Relaxed point defects in Ba3Nb6Si4O26 (P31m)

Each is one defect in a periodic cell, named by the atoms that it adds and removes. Nearby atoms may have rearranged, and its site needn't be the most stable one. Unless it was free, the lattice is the bulk crystal's, which may come from another functional.

O in place of one Si atom (Ba9Nb18O79Si11, charge -2), loosely relaxed in r2SCAN:
117
Lattice="9.0224 0 -7.8255 -4.5112 7.8137 -7.8255 4.5112 7.8137 7.8255" pbc="T T T"
Nb 5.59 5.899 -13.568
Nb 2.328 7.813 -13.591
Nb 5.629 9.636 -13.55
O 5.811 5.563 -11.782
O 1.888 7.826 -11.795
O 5.864 9.87 -11.748
O 3.661 6.37 -10.119
O 6.173 7.786 -9.991
O 3.695 9.234 -10.037
Nb 2.385 7.809 -9.798
Nb 5.55 5.953 -9.747
Nb 5.601 9.627 -9.729
O 5.109 3.961 -9.555
O 0.905 6.402 -9.573
O 0.904 9.233 -9.57
O 7.541 10.236 -9.553
O 5.091 11.603 -9.555
O 7.526 5.437 -9.54
O 5.304 6.111 -7.915
Ba -0.866 7.817 -7.864
O 2.531 7.805 -7.917
O 5.491 9.512 -7.859
Ba 7.227 12.544 -7.862
Ba 2.729 4.714 -7.81
Ba 2.7 10.899 -7.832
Ba 7.281 3.177 -7.749
Ba 8.098 7.744 -7.742
O 7.353 5.466 -6.438
O 5.428 1.435 -6.199
O 5.024 3.985 -6.18
O -1.49 5.373 -6.231
O 0.886 6.424 -6.233
O 0.948 9.25 -6.25
O 9.943 9.273 -6.195
O -1.462 10.166 -6.208
O 7.525 10.218 -6.208
O 5.08 11.635 -6.217
O 0.547 11.809 -6.171
O 9.557 11.806 -6.212
O 3.026 13.213 -6.203
O 5.418 14.195 -6.202
O 0.614 3.852 -6.146
O -2.846 7.765 -5.858
O 8.222 1.381 -5.757
O 9.695 3.877 -5.816
Nb 5.74 5.872 -5.746
O 3.66 6.399 -5.739
Nb 2.391 7.773 -5.73
O 6.105 7.831 -5.705
O 3.684 9.264 -5.733
Nb 5.589 9.682 -5.71
O 8.204 14.212 -5.733
Si 4.468 2.591 -5.575
Si -0.007 5.236 -5.585
Si 0.021 10.391 -5.584
Si 9 10.423 -5.574
Si 4.505 13.008 -5.58
O 10.06 4.609 -4.642
O 4.456 2.585 -3.964
O 8.804 5.083 -4.003
O -0.05 5.324 -3.98
O -0.003 10.365 -3.976
O 8.992 10.437 -3.966
O 4.508 13.005 -3.971
O 1.277 2.225 -3.896
O 5.859 5.546 -3.895
O 1.906 7.844 -3.95
O 10.9 7.802 -3.929
O 5.839 10.1 -3.931
O 1.327 13.445 -3.941
Si 4.494 2.601 -2.354
Si 9.006 5.155 -2.35
Si -0.021 5.295 -2.371
Si -0.006 10.411 -2.367
Si 9.008 10.417 -2.355
Si 4.509 13.028 -2.361
O 3.7 9.285 -2.301
O 3.675 6.386 -2.186
O 6.145 7.821 -2.174
Nb 5.56 5.944 -1.962
Nb 11.364 7.823 -1.99
Nb 1.045 1.924 -1.94
Nb 2.389 7.85 -1.946
Nb 5.568 9.673 -1.943
Nb 1.061 13.78 -1.942
O 0.585 3.917 -1.799
O 9.958 6.33 -1.78
O 0.553 11.812 -1.786
O 3.027 2.406 -1.694
O 5.076 3.973 -1.729
O 7.554 5.404 -1.698
O 0.891 6.472 -1.732
O 9.882 9.204 -1.742
O 0.92 9.269 -1.706
O 7.534 10.248 -1.713
O 5.069 11.661 -1.713
O 3.032 13.256 -1.737
O 11.481 7.766 -0.067
O 2.671 7.994 -0.108
O 5.46 9.564 -0.055
O 0.946 13.828 -0.064
O 0.92 2.071 0.016
O 5.538 6.071 -0.049
Ba 8.084 7.801 -0.027
Ba 2.713 10.89 -0.018
Ba 2.599 4.708 0.08
O 1.051 6.544 1.322
O 7.516 10.182 1.605
Nb 2.215 7.717 2.035
Nb 5.582 5.946 2.07
O 3.718 6.419 2.077
O 6.16 7.822 2.068
O 3.698 9.271 2.088
Nb 5.52 9.677 2.096
O 3.699 6.427 5.6
O 3.673 9.268 5.693
O 6.109 7.873 5.792

O in place of one Si atom (Ba9Nb18O79Si11, charge -4), loosely relaxed in r2SCAN:
117
Lattice="9.0224 0 -7.8255 -4.5112 7.8137 -7.8255 4.5112 7.8137 7.8255" pbc="T T T"
Nb 5.617 6.016 -13.62
Nb 2.355 7.817 -13.565
O 5.785 5.571 -11.789
O 1.883 7.814 -11.761
O 5.828 10.089 -11.686
O 3.651 6.387 -10.115
O 6.143 7.828 -10.011
O 3.68 9.256 -9.989
Nb 5.574 5.997 -9.835
Nb 2.373 7.816 -9.777
Nb 5.576 9.734 -9.762
O 7.529 5.438 -9.584
O 0.875 9.214 -9.572
O 5.085 3.993 -9.531
O 0.9 6.391 -9.517
O 7.559 10.235 -9.531
O 5.062 11.631 -9.336
O 5.29 6.152 -7.942
O 2.528 7.8 -7.892
Ba 7.288 3.023 -7.793
Ba 2.75 4.712 -7.841
Ba -0.962 7.832 -7.829
Ba 8.16 7.851 -7.825
O 5.557 9.482 -7.838
Ba 2.73 10.94 -7.827
Ba 7.28 12.532 -7.824
O 7.444 5.459 -6.822
O 9.61 3.626 -6.439
O 5.421 1.424 -6.162
O 0.614 3.84 -6.19
O 5.01 3.981 -6.246
O -1.469 5.37 -6.178
O 0.896 6.414 -6.186
O 0.955 9.229 -6.204
O 9.964 9.285 -6.155
O -1.455 10.172 -6.182
O 7.557 10.207 -6.176
O 5.121 11.617 -6.164
O 0.564 11.787 -6.174
O 9.57 11.823 -6.211
O 5.446 14.187 -6.185
O 3.065 13.185 -6.146
Nb 5.707 5.892 -5.909
O 3.675 6.383 -5.751
O 8.223 1.369 -5.67
Nb 10.085 2.055 -5.726
O -2.851 7.799 -5.749
Nb 2.386 7.762 -5.718
O 6.181 7.78 -5.727
O 3.711 9.23 -5.736
Nb 5.613 9.659 -5.748
O 8.194 14.194 -5.743
Si 4.473 2.604 -5.578
Si 0.015 5.205 -5.56
Si 0.025 10.389 -5.567
Si 9.033 10.456 -5.548
Si 4.548 13.002 -5.548
O 7.438 5.126 -5.392
O 4.487 2.651 -3.963
O 0.015 10.376 -3.958
O 1.299 13.366 -3.954
O 1.315 2.258 -3.926
O 0.031 5.209 -3.948
O 9.574 5.162 -3.861
O 5.512 5.627 -3.905
O 1.966 7.801 -3.92
O 10.892 7.831 -3.855
O 5.845 10.019 -3.938
O 9.022 10.452 -3.939
O 4.575 13.01 -3.94
Si 9.171 5.192 -2.383
Si 4.497 2.61 -2.348
Si 0.002 5.212 -2.331
O 3.702 9.264 -2.26
Si 0.011 10.405 -2.349
Si 9.029 10.432 -2.327
Si 4.537 13.009 -2.331
Nb 5.668 5.882 -2.08
O 6.169 7.8 -2.145
O 3.702 6.375 -2.004
Nb 1.097 13.76 -2.04
Nb 1.048 1.823 -1.939
O 7.598 5.407 -1.855
Nb 2.432 7.796 -1.9
Nb 11.343 7.77 -1.941
Nb 5.584 9.641 -1.937
O 3.027 2.44 -1.709
O 0.544 3.818 -1.71
O 5.135 3.95 -1.694
O 0.928 6.39 -1.71
O 0.911 9.229 -1.716
O 9.915 9.237 -1.695
O 7.547 10.229 -1.709
O 5.12 11.639 -1.71
O 0.58 11.787 -1.735
O 3.049 13.181 -1.731
O 9.958 6.374 -1.491
O 1.049 1.559 -0.087
O 2.605 8.007 -0.053
O 5.479 9.527 -0.051
O 1.046 13.89 -0.075
O 5.641 6.038 0.006
Ba 8.077 7.786 0.002
O 11.558 7.883 -0.007
Ba 2.703 10.888 0.018
Ba 2.608 4.725 0.11
O 1.021 6.545 1.388
O 7.522 10.182 1.61
Nb 5.581 5.955 1.977
O 3.716 6.424 2.083
Nb 2.191 7.697 2.101
O 6.177 7.811 2.118
O 3.703 9.253 2.114
Nb 5.526 9.672 2.116
O 6.199 7.794 5.565
O 3.699 6.396 5.673
O 3.689 9.22 5.654

O in place of one Si atom (Ba9Nb18O79Si11, charge +3, atomic moments summing to 0.8 μB), loosely relaxed in r2SCAN:
117
Lattice="9.0224 0 -7.8255 -4.5112 7.8137 -7.8255 4.5112 7.8137 7.8255" pbc="T T T"
Nb 5.588 5.949 -13.629
Nb 2.318 7.806 -13.555
Nb 5.609 9.69 -13.572
O 5.855 5.509 -11.775
O 1.946 7.811 -11.763
O 5.754 10.048 -11.77
O 3.747 6.397 -9.99
O 3.688 9.233 -10.034
Nb 5.591 5.845 -9.927
O 6.165 7.792 -9.932
Nb 5.592 9.571 -9.823
Nb 2.376 7.808 -9.746
O 5.06 3.952 -9.557
O 7.545 5.389 -9.561
O 7.483 10.326 -9.632
O 0.948 6.358 -9.517
O 0.941 9.253 -9.549
O 4.826 11.912 -9.507
O 5.446 9.807 -7.952
O 5.604 6.021 -7.888
O 2.528 7.825 -7.869
Ba 7.248 3.132 -7.818
Ba 2.7 4.683 -7.841
Ba -0.873 7.821 -7.806
Ba 8.137 7.803 -7.833
Ba 2.763 10.801 -7.774
Ba 7.158 12.513 -7.843
O 9.602 3.806 -6.259
O 5.478 1.465 -6.185
O 3.045 2.374 -6.175
O 5.051 4.009 -6.242
O -1.471 5.422 -6.2
O 0.955 6.369 -6.2
O 0.954 9.275 -6.191
O -1.467 10.211 -6.18
O 7.554 10.185 -6.242
O 9.586 11.812 -6.211
O 5.082 11.665 -6.116
O 2.994 13.191 -6.101
O 5.379 14.229 -6.125
O 7.601 5.435 -6.026
Nb 5.596 5.992 -5.989
O 8.23 1.366 -5.852
O 6.139 7.841 -5.824
O 3.732 6.429 -5.707
O -2.868 7.8 -5.694
Nb 2.339 7.822 -5.717
O 3.733 9.201 -5.727
Nb 5.617 9.748 -5.719
O 8.213 14.215 -5.736
Si 4.533 2.637 -5.566
Si 0.012 5.197 -5.574
Si 9.028 10.418 -5.592
Si 0.018 10.458 -5.577
Si 9.113 5.186 -5.531
Si 4.49 13.036 -5.49
O 5.877 5.447 -4.055
O 4.557 2.655 -3.962
O 9.642 4.896 -3.986
O 0.016 5.193 -3.97
O 8.986 10.444 -3.988
O 0.052 10.519 -3.973
O 1.316 2.232 -3.925
O 10.953 7.711 -3.943
O 1.861 7.834 -3.944
O 5.845 10.036 -3.933
O 4.477 13.026 -3.893
O 1.296 13.311 -3.832
Si 4.574 2.637 -2.359
Si 0.006 5.196 -2.366
O 8.97 5.227 -2.407
Nb 5.39 5.964 -2.387
Si 8.999 10.383 -2.389
Si -0.035 10.498 -2.37
O 3.571 6.343 -2.304
Si 4.5 13.011 -2.294
O 6.107 7.741 -2.241
O 3.679 9.194 -2.206
Nb 11.475 7.878 -1.999
Nb 1.174 1.88 -1.915
Nb 2.259 7.889 -1.945
Nb 5.565 9.643 -1.92
Nb 1.069 13.787 -1.872
O 9.563 6.298 -1.843
O 9.923 9.197 -1.797
O 3.087 2.449 -1.733
O 0.576 3.817 -1.727
O 5.141 4.033 -1.727
O 0.896 6.389 -1.723
O 0.837 9.266 -1.743
O 7.535 10.177 -1.727
O 5.049 11.599 -1.699
O 0.572 11.82 -1.654
O 3.032 13.245 -1.644
O 6.786 5.688 -0.756
O 1.082 1.71 -0.051
O 5.693 6.078 -0.096
O 11.325 7.643 -0.127
O 2.497 7.832 -0.075
O 5.531 9.474 -0.051
Ba 2.694 4.707 -0.019
Ba 8.21 7.963 0.044
Ba 2.729 10.914 0.023
O 0.989 13.96 0.003
O 5.075 4.038 1.588
O 0.965 6.37 1.592
O 0.954 9.232 1.65
O 5.073 11.608 1.625
O 3.765 6.417 1.969
Nb 2.358 7.794 2.082
O 6.152 7.778 2.1
O 3.721 9.194 2.107
Nb 5.613 9.686 2.115
Nb 5.64 5.9 2.249
O 6.151 7.816 5.631
O 3.679 6.369 5.659
O 3.707 9.242 5.701

O in place of one Si atom (Ba9Nb18O79Si11, charge +1, atomic moments summing to 0.9 μB), loosely relaxed in r2SCAN:
117
Lattice="9.0224 0 -7.8255 -4.5112 7.8137 -7.8255 4.5112 7.8137 7.8255" pbc="T T T"
Nb 5.588 5.98 -13.631
Nb 2.31 7.826 -13.552
Nb 5.582 9.741 -13.585
O 5.842 5.555 -11.772
O 1.934 7.828 -11.755
O 5.755 10.065 -11.787
O 3.726 6.41 -9.998
O 6.118 7.84 -9.966
O 3.671 9.268 -10.039
Nb 5.59 5.907 -9.902
Nb 5.566 9.662 -9.8
Nb 2.369 7.835 -9.743
O 5.088 3.965 -9.565
O 7.561 5.451 -9.568
O 0.908 9.245 -9.55
O 7.496 10.298 -9.611
O 0.94 6.383 -9.51
O 4.938 11.82 -9.281
Ba 7.229 3.112 -7.862
O 5.577 6.031 -7.875
O 2.543 7.839 -7.871
Ba 8.116 7.805 -7.861
O 5.453 9.699 -7.919
Ba 2.716 4.704 -7.836
Ba -0.916 7.823 -7.829
Ba 2.728 10.877 -7.808
Ba 7.216 12.527 -7.814
O 9.58 3.782 -6.423
O 5.442 1.449 -6.206
O 3.016 2.395 -6.196
O 5.057 4.003 -6.211
O -1.472 5.451 -6.201
O 0.963 6.364 -6.209
O 0.931 9.239 -6.192
O 9.953 9.227 -6.165
O -1.481 10.199 -6.209
O 7.551 10.195 -6.233
O 9.592 11.812 -6.188
O 7.608 5.434 -6.128
O 5.095 11.659 -6.133
O 3.018 13.202 -6.078
O 5.405 14.23 -6.126
Nb 5.644 5.969 -5.939
O 8.207 1.403 -5.812
O 6.143 7.833 -5.794
O 3.747 6.43 -5.715
O -2.892 7.822 -5.727
Nb 2.356 7.809 -5.719
O 3.719 9.218 -5.715
Nb 5.609 9.74 -5.715
O 8.213 14.234 -5.727
Si 4.502 2.619 -5.579
Si 0.009 5.204 -5.584
Si 9.142 5.165 -5.611
Si 0.002 10.427 -5.585
Si 9.021 10.423 -5.577
Si 4.518 13.032 -5.5
O 9.591 4.9 -4.122
O 4.512 2.6 -3.975
O 0.017 5.2 -3.977
O 5.917 5.503 -4.012
O 8.974 10.439 -3.974
O 0.011 10.466 -3.981
O 1.295 2.271 -3.936
O 10.904 7.664 -3.948
O 1.898 7.812 -3.94
O 5.834 10.072 -3.931
O 4.533 13.02 -3.9
O 1.252 13.312 -3.893
Si 4.515 2.611 -2.371
Si 0.013 5.199 -2.37
Si 8.998 10.401 -2.371
Si -0.029 10.453 -2.377
Nb 5.519 5.964 -2.266
O 6.133 7.809 -2.286
Si 4.518 13.023 -2.3
O 3.677 6.406 -2.177
O 3.674 9.247 -2.221
O 9.099 5.232 -2.089
Nb 11.402 7.807 -1.974
Nb 1.094 1.842 -1.945
Nb 2.322 7.865 -1.938
Nb 5.565 9.661 -1.92
Nb 1.065 13.765 -1.927
O 5.052 4.012 -1.767
O 0.833 9.222 -1.758
O 9.897 9.188 -1.791
O 3.035 2.393 -1.742
O 0.527 3.796 -1.74
O 0.954 6.356 -1.736
O 7.531 10.226 -1.707
O 5.066 11.631 -1.677
O 0.587 11.785 -1.691
O 3.035 13.244 -1.685
O 9.848 6.24 -1.428
O 6.916 5.63 -0.826
O 1.036 1.644 -0.085
Ba 2.751 4.7 -0.07
O 5.708 6.136 -0.084
O 11.43 7.735 -0.087
O 2.497 7.909 -0.072
O 5.501 9.478 -0.05
Ba 8.098 7.872 0.016
Ba 2.718 10.915 0.018
O 0.991 13.917 -0.021
O 0.972 6.371 1.469
O 5.06 4.003 1.596
O 5.045 11.614 1.61
O 3.751 6.421 1.932
Nb 2.319 7.772 2.082
O 3.693 9.189 2.12
Nb 5.581 9.678 2.113
Nb 5.632 5.904 2.157
O 6.131 7.799 2.164
O 6.129 7.789 5.583
O 3.669 9.185 5.635
O 3.68 6.358 5.655

O in place of one Si atom (Ba9Nb18O79Si11, charge -1, atomic moments summing to 0.9 μB), loosely relaxed in r2SCAN:
117
Lattice="9.0224 0 -7.8255 -4.5112 7.8137 -7.8255 4.5112 7.8137 7.8255" pbc="T T T"
Nb 5.584 5.828 -13.569
Nb 2.327 7.821 -13.59
Nb 5.65 9.533 -13.572
O 5.818 5.521 -11.789
O 1.893 7.834 -11.804
O 5.82 9.972 -11.778
O 3.669 6.378 -10.131
O 6.18 7.789 -10.042
O 3.696 9.241 -10.045
Nb 2.393 7.81 -9.798
Nb 5.604 9.613 -9.757
Nb 5.548 5.953 -9.745
O 5.093 3.97 -9.562
O 0.917 6.395 -9.587
O 0.911 9.232 -9.579
O 7.544 10.229 -9.559
O 7.522 5.428 -9.539
O 5.114 11.615 -9.52
O 5.323 6.131 -7.922
Ba -0.837 7.796 -7.884
O 2.522 7.809 -7.917
O 5.503 9.492 -7.885
Ba 7.231 12.531 -7.858
Ba 7.229 3.151 -7.793
Ba 2.721 4.712 -7.816
Ba 8.097 7.739 -7.755
Ba 2.693 10.888 -7.824
O 7.368 5.448 -6.429
O 5.434 1.439 -6.205
O 5.019 3.99 -6.197
O -1.489 5.379 -6.223
O 0.891 6.409 -6.237
O 0.91 9.242 -6.244
O -1.492 10.236 -6.187
O 7.524 10.198 -6.217
O 5.079 11.629 -6.232
O 0.563 11.811 -6.174
O 9.542 11.784 -6.214
O 3.038 13.232 -6.218
O 5.447 14.188 -6.201
O 0.603 3.845 -6.147
O 8.227 1.413 -5.772
O -2.804 7.759 -5.798
O 9.585 4.008 -5.747
Nb 5.742 5.866 -5.74
O 3.659 6.401 -5.737
Nb 2.382 7.767 -5.731
O 6.104 7.825 -5.707
O 3.674 9.261 -5.745
Nb 5.578 9.673 -5.72
O 8.239 14.242 -5.731
Si 4.471 2.598 -5.579
Si -0.003 5.232 -5.576
Si 0.011 10.406 -5.579
Si 8.994 10.388 -5.575
Si 4.513 13.005 -5.591
O 9.873 4.728 -4.706
O 4.469 2.593 -3.969
O -0.042 5.31 -3.972
O 0.003 10.389 -3.97
O 9.004 10.414 -3.97
O 4.508 12.998 -3.982
O 1.276 2.213 -3.883
O 8.701 4.976 -3.937
O 5.873 5.535 -3.894
O 1.895 7.839 -3.949
O 10.915 7.812 -3.928
O 5.831 10.094 -3.941
O 1.338 13.442 -3.93
Si 4.507 2.602 -2.361
Si -0.021 5.292 -2.363
Si -0.002 10.42 -2.364
Si 9.013 10.413 -2.359
Si 4.515 13.024 -2.373
Si 8.998 5.16 -2.251
O 3.7 9.276 -2.293
O 3.664 6.376 -2.205
O 6.152 7.815 -2.183
Nb 5.539 5.961 -1.965
Nb 11.392 7.837 -1.988
Nb 2.376 7.858 -1.955
Nb 1.069 1.937 -1.934
Nb 5.573 9.671 -1.949
Nb 1.071 13.784 -1.938
O 0.594 3.917 -1.782
O 9.938 6.363 -1.801
O 0.557 11.815 -1.762
O 3.038 2.404 -1.698
O 5.068 3.977 -1.726
O 7.537 5.384 -1.658
O 0.886 6.471 -1.724
O 9.912 9.227 -1.729
O 0.922 9.272 -1.703
O 7.539 10.232 -1.723
O 5.069 11.654 -1.72
O 3.041 13.255 -1.737
O 5.495 6.075 -0.055
O 11.49 7.769 -0.072
O 2.664 7.949 -0.109
O 5.477 9.563 -0.06
O 0.974 13.834 -0.051
O 0.934 2.083 0.05
Ba 2.692 4.736 0.013
Ba 8.072 7.822 -0.019
Ba 2.736 10.888 -0.032
O 1.062 6.516 1.368
O 0.928 9.264 1.611
O 7.518 10.182 1.609
Nb 2.236 7.726 2.041
Nb 5.595 5.946 2.08
O 3.727 6.411 2.099
O 6.162 7.823 2.064
O 3.707 9.277 2.072
Nb 5.529 9.679 2.098
O 3.703 6.42 5.609
O 3.686 9.278 5.712
O 6.104 7.878 5.814

O in place of one Si atom (Ba9Nb18O79Si11, charge -3, atomic moments summing to 0.9 μB), loosely relaxed in r2SCAN:
117
Lattice="9.0224 0 -7.8255 -4.5112 7.8137 -7.8255 4.5112 7.8137 7.8255" pbc="T T T"
Nb 2.367 7.805 -13.573
Nb 5.629 5.993 -13.549
O 5.805 5.571 -11.751
O 1.907 7.792 -11.771
O 5.85 10.1 -11.738
O 3.687 6.38 -10.05
O 6.16 7.831 -10.005
O 3.695 9.231 -10.025
Nb 5.599 5.985 -9.754
Nb 2.381 7.802 -9.781
Nb 5.587 9.714 -9.805
O 7.556 5.413 -9.557
O 0.906 9.222 -9.572
O 5.033 11.659 -9.575
O 5.093 3.991 -9.52
O 0.91 6.388 -9.54
O 7.551 10.258 -9.548
O 5.434 6.131 -7.888
O 2.53 7.808 -7.894
O 5.528 9.578 -7.878
Ba 7.303 3.043 -7.798
Ba 2.756 4.701 -7.835
Ba -0.947 7.824 -7.829
Ba 8.152 7.81 -7.799
Ba 2.744 10.903 -7.836
Ba 7.236 12.532 -7.847
O 7.509 5.414 -6.554
O 9.651 3.622 -6.45
O 5.448 1.432 -6.179
O 0.615 3.833 -6.198
O 5.025 3.996 -6.225
O -1.463 5.372 -6.176
O 0.922 6.396 -6.196
O 0.983 9.23 -6.195
O 9.964 9.283 -6.164
O -1.428 10.151 -6.207
O 7.562 10.217 -6.199
O 5.096 11.624 -6.179
O 0.578 11.789 -6.192
O 9.585 11.83 -6.226
O 3.042 13.203 -6.188
O 5.432 14.191 -6.203
Nb 10.106 2.026 -5.767
O 3.725 6.383 -5.77
O -2.839 7.78 -5.752
Nb 5.628 9.668 -5.752
O 8.201 14.182 -5.753
O 8.234 1.354 -5.712
Nb 5.696 5.877 -5.73
Nb 2.392 7.762 -5.729
O 6.194 7.778 -5.731
O 3.735 9.207 -5.744
Si 4.493 2.6 -5.582
Si 0.025 5.199 -5.562
Si 0.041 10.391 -5.574
Si 9.039 10.463 -5.564
Si 4.523 13.012 -5.567
O 7.44 4.748 -5.302
O 4.503 2.634 -3.968
O 0.043 5.208 -3.95
O 5.851 10.034 -3.953
O 0.021 10.405 -3.965
O 9.024 10.476 -3.954
O 4.532 13.021 -3.958
O 1.335 2.258 -3.939
O 9.022 5.53 -3.947
O 1.969 7.798 -3.939
O 10.889 7.788 -3.882
O 1.314 13.331 -3.935
O 5.534 5.696 -3.842
Si 4.513 2.605 -2.355
Si 8.992 5.263 -2.377
Si 0.009 10.417 -2.354
Si 0.022 5.206 -2.334
O 3.706 9.262 -2.271
Si 9.034 10.439 -2.342
Si 4.528 13.014 -2.348
O 6.172 7.809 -2.136
Nb 1.078 1.82 -1.956
O 3.645 6.362 -2.035
Nb 11.37 7.795 -1.966
Nb 1.091 13.769 -1.958
Nb 5.583 5.936 -1.907
Nb 2.407 7.821 -1.908
Nb 5.588 9.654 -1.942
O 3.044 2.411 -1.717
O 0.573 3.811 -1.717
O 5.121 3.958 -1.706
O 7.524 5.408 -1.66
O 0.923 6.399 -1.709
O 0.891 9.223 -1.725
O 9.929 9.242 -1.724
O 7.554 10.231 -1.721
O 5.117 11.643 -1.732
O 0.59 11.786 -1.721
O 3.051 13.191 -1.72
O 9.938 6.372 -1.61
O 1.057 1.538 -0.109
O 2.624 8.016 -0.066
O 5.486 9.54 -0.06
O 1.038 13.913 -0.072
O 5.509 6.085 0.013
Ba 8.095 7.815 0.011
O 11.531 7.837 -0.038
Ba 2.721 10.892 0.02
Ba 2.639 4.719 0.097
O 1.057 6.53 1.369
O 7.545 10.178 1.595
Nb 5.588 5.936 2.091
O 3.721 6.415 2.131
Nb 2.21 7.709 2.081
O 6.181 7.801 2.111
O 3.717 9.251 2.111
Nb 5.54 9.667 2.105
O 6.195 7.784 5.542
O 3.699 9.22 5.631
O 3.698 6.383 5.652

Ba in place of one O atom (Ba10Nb18O77Si12, charge +2), loosely relaxed in r2SCAN:
117
Lattice="9.0224 0 -7.8255 -4.5112 7.8137 -7.8255 4.5112 7.8137 7.8255" pbc="T T T"
Nb 5.631 5.907 -13.561
Nb 2.372 7.776 -13.605
Nb 5.632 9.658 -13.625
O 2.114 8.022 -11.773
O 5.577 9.792 -11.778
O 5.838 5.619 -11.748
O 3.732 6.43 -9.954
O 6.161 7.832 -9.887
O 3.654 9.326 -9.871
O 5.185 11.695 -9.925
Nb 5.619 5.966 -9.762
Nb 2.379 7.803 -9.711
Nb 5.626 9.7 -9.728
O 5.059 4.01 -9.583
O 7.571 5.43 -9.59
O 0.962 6.368 -9.584
O 0.85 9.177 -9.625
O 7.561 10.224 -9.592
Ba 7.227 3.168 -7.943
Ba 2.721 4.693 -7.858
Ba -0.895 7.801 -7.852
O 2.487 7.851 -7.852
O 5.491 9.712 -7.86
Ba 7.238 12.519 -7.865
O 5.66 5.971 -7.833
Ba 8.162 7.796 -7.813
Ba 2.727 10.936 -7.736
O 5.409 1.396 -6.152
O 0.588 3.828 -6.212
O 5.127 3.945 -6.157
O -1.47 5.401 -6.201
O 0.925 6.406 -6.222
O 0.947 9.265 -6.197
O 7.551 10.191 -6.211
O 5.09 11.651 -6.172
O 9.571 11.817 -6.18
O 3.053 13.236 -6.173
O 9.95 6.428 -6.076
O -1.474 10.201 -6.143
O 5.448 14.209 -6.133
O 8.171 1.473 -5.902
O 9.652 3.865 -5.865
O 7.584 5.358 -5.843
Nb 5.578 5.965 -5.761
O 3.686 6.406 -5.8
O -2.86 7.79 -5.833
O 6.14 7.819 -5.751
Nb 2.332 7.823 -5.703
O 3.719 9.21 -5.708
Nb 5.614 9.722 -5.698
O 8.227 14.213 -5.73
Si 4.454 2.579 -5.599
Si 0.025 5.214 -5.586
Si 0.021 10.432 -5.553
Si 9.025 10.415 -5.566
Si 4.522 13.023 -5.528
Si 9.119 5.293 -5.26
O 4.45 2.59 -3.97
O 0.044 5.235 -3.985
O 5.627 5.484 -3.962
O 0.057 10.426 -3.955
O 9.013 10.395 -3.963
O 1.347 2.26 -3.93
Ba 7.222 3.049 -3.937
O 1.92 7.785 -3.914
O 10.965 7.873 -3.937
O 5.835 10.09 -3.919
O 4.505 12.996 -3.932
O 1.323 13.401 -3.931
Si 9.125 5.299 -2.694
Si 0.031 5.232 -2.382
Si 0.04 10.421 -2.352
Si 9.024 10.421 -2.357
Si 4.45 2.587 -2.337
Si 4.516 13.005 -2.332
O 6.18 7.794 -2.214
O 3.709 9.211 -2.206
O 7.583 5.307 -2.135
O 3.711 6.36 -2.102
Nb 1.063 1.878 -1.959
Nb 5.61 5.957 -1.965
Nb 11.406 7.834 -1.959
O 9.901 6.451 -1.866
Nb 2.393 7.808 -1.917
Nb 5.595 9.655 -1.917
Nb 1.078 13.783 -1.922
O 5.202 3.908 -1.786
O 3.011 2.473 -1.658
O 0.568 3.852 -1.742
O 0.929 6.396 -1.709
O 0.931 9.24 -1.704
O 9.967 9.279 -1.703
O 7.554 10.202 -1.711
O 5.069 11.627 -1.689
O 0.58 11.807 -1.718
O 3.051 13.255 -1.693
O 5.698 6.003 -0.086
O 11.488 7.748 -0.063
O 0.983 1.869 -0.04
Ba 2.669 4.72 0.036
O 2.491 7.817 -0.024
Ba 8.123 7.806 -0.033
O 5.498 9.508 -0.047
Ba 2.725 10.92 -0.027
O 0.979 13.879 -0.046
O 5.053 4.017 1.636
O 0.948 9.264 1.619
O 7.517 10.22 1.56
O 3.734 6.448 2.048
Nb 5.624 5.943 2.107
O 6.155 7.828 2.079
Nb 2.368 7.858 2.095
O 3.708 9.28 2.102
Nb 5.599 9.704 2.097
O 3.7 6.411 5.622
O 3.695 9.267 5.641
O 6.161 7.846 5.69
